Relaxed surfaces of Ba3Ge2N2 (P21/m)

Miller indices refer to the conventional cell with roughly a = 9.6 Å, b = 4.0 Å, c = 10.1 Å, beta = 113.5°. A slab's termination, or an adsorbate's site, needn't be the most stable one. Unless it was free, the lattice is the bulk crystal's, which may come from another functional.

A (20-1) slab (18 Ba, 12 Ge and 12 N atoms), relaxed in r2SCAN:
42
Lattice="4.0455 0 0 0 18.6705 0 0 0 29.1387" pbc="T T F"
Ba 3.034 6.319 7.962
Ba 1.011 10.148 8.307
N 1.011 4.848 9.086
Ge 3.034 12.685 9.097
Ba 1.011 15.371 9.238
Ge 1.011 0.488 9.399
N 1.011 7.797 9.461
N 3.034 10.964 9.903
Ba 3.034 3.209 10.047
Ge 3.034 17.978 10.239
Ge 1.011 6.146 10.426
N 3.034 13.926 10.518
Ba 3.034 8.679 11.262
Ba 1.011 12.255 11.664
Ba 3.034 15.365 12.828
Ba 1.011 0.243 13.042
Ge 3.034 2.89 13.768
Ba 1.011 5.65 13.881
N 1.011 13.665 14.019
Ge 1.011 9.486 14.087
N 1.011 16.631 14.472
N 3.034 1.239 14.667
N 3.034 4.204 15.12
Ge 3.034 8.383 15.052
Ba 3.034 12.22 15.258
Ge 1.011 14.979 15.371
Ba 3.034 17.626 16.096
Ba 1.011 2.504 16.311
Ba 3.034 5.614 17.475
Ba 1.011 9.19 17.876
N 1.011 3.943 18.621
Ge 3.034 11.723 18.713
Ge 1.011 18.562 18.899
Ba 1.011 14.661 19.092
N 1.011 6.906 19.236
N 3.034 10.073 19.678
Ge 3.034 17.381 19.74
Ba 3.034 2.498 19.901
Ge 1.011 5.184 20.041
N 3.034 13.021 20.052
Ba 3.034 7.721 20.831
Ba 1.011 11.551 21.177

A (30-1) slab (48 Ba, 32 Ge and 32 N atoms), relaxed in r2SCAN:
112
Lattice="8.091 0 0 0 28.0238 0 0 0 28.7178" pbc="T T F"
Ba 5.064 4.76 7.567
Ba 1.018 5.134 7.827
Ba 1.019 27.886 7.972
Ba 5.065 27.977 7.989
Ge 2.826 2.512 8.199
Ge 7.304 2.514 8.201
Ge 3.946 7.854 8.379
Ge 6.201 7.854 8.383
Ba 7.088 24.145 8.393
Ba 3.044 24.151 8.397
N 3.016 4.091 9.271
N 7.118 4.092 9.273
N 3.024 1.042 9.384
N 7.105 1.043 9.385
N 1.02 25.877 9.601
N 5.066 25.913 9.586
N 1.016 22.931 9.78
N 5.071 22.954 9.773
Ba 5.065 2.699 10.746
Ba 1.022 2.68 10.847
Ge 1.028 18.818 10.831
Ge 5.061 18.815 10.82
Ge 5.068 24.479 10.849
Ba 1.022 9.718 10.905
Ge 1.018 24.45 10.862
Ba 5.065 9.786 11.042
Ba 7.087 21.545 11.048
Ba 3.046 21.551 11.042
Ba 1.019 15.088 11.121
Ba 5.067 15.061 11.12
Ba 3.034 27.113 11.17
Ba 7.098 27.114 11.168
Ba 3.113 6.027 11.256
Ba 7.02 6.027 11.257
Ge 3.005 12.41 11.405
Ge 7.128 12.401 11.391
Ge 7.087 17.794 11.828
Ge 3.047 17.799 11.86
N 2.983 10.855 12.469
N 7.149 10.85 12.466
N 1.022 7.582 12.554
N 3.036 13.874 12.603
N 7.097 13.87 12.577
N 5.065 7.619 12.748
N 1.022 4.564 12.795
N 5.065 4.591 12.752
Ge 5.061 0.457 13.749
Ge 1.025 0.453 13.769
Ge 1.022 6.146 13.788
Ge 5.065 6.119 13.879
Ba 1.015 12.371 13.987
Ba 5.071 12.39 13.974
Ba 3.012 8.811 14.169
Ba 7.12 8.808 14.167
Ba 3.047 3.397 14.308
Ba 7.085 3.399 14.301
Ba 1.024 24.614 14.357
Ba 5.062 24.616 14.351
Ba 0.989 19.205 14.492
Ba 5.096 19.202 14.489
Ba 3.038 15.623 14.684
Ba 7.094 15.643 14.672
Ge 3.044 21.895 14.779
Ge 7.087 21.867 14.871
Ge 3.048 27.556 14.91
Ge 7.084 27.561 14.89
N 3.044 20.394 15.911
N 3.044 23.422 15.906
N 7.087 23.45 15.863
N 1.012 14.144 16.082
N 5.073 14.139 16.055
N 7.087 20.432 16.104
N 0.96 17.163 16.192
N 5.126 17.159 16.189
Ge 1.022 10.219 16.831
Ge 5.062 10.215 16.799
Ge 0.981 15.613 17.268
Ge 5.104 15.603 17.253
Ba 1.089 21.986 17.401
Ba 4.996 21.987 17.402
Ba 1.011 0.9 17.49
Ba 5.075 0.9 17.489
Ba 7.09 12.926 17.537
Ba 3.042 12.952 17.538
Ba 1.022 6.468 17.61
Ba 5.063 6.462 17.616
Ba 3.044 18.227 17.616
Ge 3.041 3.534 17.809
Ge 7.091 3.563 17.797
Ge 3.048 9.199 17.838
Ge 7.081 9.195 17.827
Ba 7.087 18.295 17.753
Ba 7.087 25.333 17.812
Ba 3.044 25.314 17.913
N 3.038 5.059 18.886
N 7.093 5.082 18.879
N 3.043 2.1 19.072
N 7.089 2.137 19.057
N 1.004 26.97 19.273
N 5.084 26.972 19.275
N 0.991 23.921 19.386
N 5.093 23.923 19.388
Ba 1.021 3.868 20.265
Ba 5.065 3.863 20.261
Ge 1.908 20.159 20.276
Ge 4.163 20.159 20.279
Ge 0.804 25.5 20.457
Ge 5.283 25.501 20.459
Ba 3.044 0.036 20.67
Ba 7.09 0.127 20.687
Ba 7.091 22.879 20.831
Ba 3.045 23.253 21.092

A (101) slab (12 Ba, 8 Ge and 8 N atoms), relaxed in r2SCAN:
28
Lattice="4.0455 0 0 0 16.6052 0 0 0 26.9268" pbc="T T F"
Ba 1.011 14.708 8.149
Ba 3.034 5.583 9.215
N 1.011 3.824 9.42
Ba 3.034 1.714 9.578
N 3.034 15.47 9.643
Ge 1.011 8.185 10.172
Ge 3.034 13.629 10.327
Ge 1.011 3.65 11.264
Ge 3.034 8.655 11.545
N 1.011 1.795 11.618
Ba 1.011 15.683 11.855
Ba 1.011 11.578 12.051
N 3.034 13.669 12.187
Ba 1.011 6.4 13.388
Ba 3.034 2.183 13.538
N 1.011 11.52 14.74
Ba 3.034 13.611 14.875
Ba 3.034 9.505 15.072
N 3.034 6.789 15.309
Ge 1.011 16.534 15.382
Ge 3.034 4.933 15.663
Ge 1.011 11.56 16.6
Ge 3.034 0.398 16.755
Ba 1.011 6.87 17.349
N 1.011 9.719 17.284
N 3.034 4.76 17.506
Ba 1.011 3.001 17.712
Ba 3.034 10.481 18.777

A (11-1) slab (18 Ba, 12 Ge and 12 N atoms), relaxed in r2SCAN:
42
Lattice="10.4954 0 0 5.1807 9.5516 0 0 0 26.767" pbc="T T F"
Ba 5.984 6.366 8.333
Ba 12.389 6.499 8.438
Ge 14.913 9.073 8.933
Ba 6.511 0.817 9.26
Ge 9.366 6.629 9.291
N 10.334 8.216 9.257
N 3.93 5.249 9.64
Ge 4.987 3.741 9.798
Ba 2.796 0.028 10.008
N 10.544 5.457 10.15
N 4.199 2.219 10.376
Ge 9.889 1.058 10.766
Ba 12.461 3.859 11.176
Ba 8.452 4.241 11.335
Ba 4.25 7.022 11.753
Ba 10.824 7.434 12.061
Ge 8.026 0.583 12.352
Ge 7.611 7.381 12.657
N 8.5 9.039 12.744
Ba 4.756 1.72 12.984
N 12.766 5.989 13.314
N 8.727 6.1 13.453
Ba 1.062 0.818 13.782
N 2.498 3.05 14.023
Ge 3.387 4.708 14.109
Ge 8.287 1.955 14.415
Ba 10.67 4.655 14.706
Ba 6.748 5.067 15.014
Ba 13.041 7.848 15.432
Ba 9.033 8.23 15.591
Ge 6.424 1.479 16.001
N 1.618 0.319 16.391
N 10.949 6.632 16.617
Ba 3.022 2.509 16.759
Ge 6.011 8.348 16.969
N 7.068 6.84 17.127
Ba 9.802 1.72 17.506
N 11.16 3.873 17.51
Ge 12.127 5.46 17.476
Ge 6.581 3.016 17.833
Ba 9.104 5.59 18.329
Ba 5.014 5.723 18.434
